Relaxed structures: Ir on InAs(001)

The contact is strained to fit the semiconductor's face, in one or more orientations, and the learned potential PET-MAD chose the terminations. DFT then relaxed each cell, with the semiconductor's middle held.

A periodic cell with two interfaces (As15In15Ir34), relaxed in r2SCAN:
64
Lattice="4.319 4.319 0 -4.319 4.319 0 -0.7445 -3.0161 34.9073" pbc="T T T"
In -2.16 2.159 0.763
In 2.16 2.159 0.763
As -2.16 4.319 2.291
As 2.159 4.319 2.291
In 0 0 3.817
In 0 4.319 3.817
As 0 2.16 5.344
As 0 6.478 5.344
In -2.202 2.053 6.912
In 2.186 2.202 6.852
As -1.978 4.335 8.375
As 2.422 4.261 8.468
In 0.209 4.008 9.937
In 0.928 0.823 10.427
As -1.997 1.78 10.908
As -0.579 6.89 10.885
Ir -0.251 2.617 12.381
Ir -1.178 0.005 12.531
Ir -2.908 3.467 12.542
Ir 0.545 5.204 12.461
Ir 2.283 1.72 12.62
Ir 0.539 0.868 14.427
Ir -2.022 1.733 14.424
Ir 1.409 3.467 14.413
Ir -1.158 4.309 14.403
Ir -0.291 6.918 14.437
Ir -1.181 0 16.327
Ir 2.287 1.719 16.312
Ir -0.313 2.6 16.317
Ir -2.9 3.466 16.337
Ir 0.567 5.174 16.319
Ir 0.566 0.871 18.248
Ir -2.048 1.731 18.25
Ir 1.424 3.449 18.227
Ir -1.159 4.316 18.24
Ir -0.306 6.922 18.249
Ir -0.307 2.601 20.145
Ir -1.163 -0.002 20.159
Ir 2.283 1.725 20.15
Ir -2.893 3.457 20.187
Ir 0.56 5.188 20.156
Ir -0.309 -1.715 22.061
Ir 0.575 0.862 22.057
Ir -2.046 1.731 22.051
Ir 1.423 3.455 22.077
Ir -1.157 4.31 22.063
Ir -1.178 0.022 23.929
Ir -0.296 2.566 23.932
Ir 2.308 1.727 23.969
Ir 0.544 5.182 23.971
In -2.896 3.458 24.391
As 1.421 3.447 25.544
In -0.75 1.303 26.36
In -0.737 5.618 26.38
As -0.711 -0.852 28.005
As -0.778 3.455 28.008
In -2.904 3.462 29.563
In 1.415 3.462 29.563
As -2.904 1.303 31.09
As 1.415 1.303 31.09
In -0.745 1.303 32.617
In -0.744 5.622 32.617
As -0.745 -0.857 34.144
As -0.745 3.462 34.144
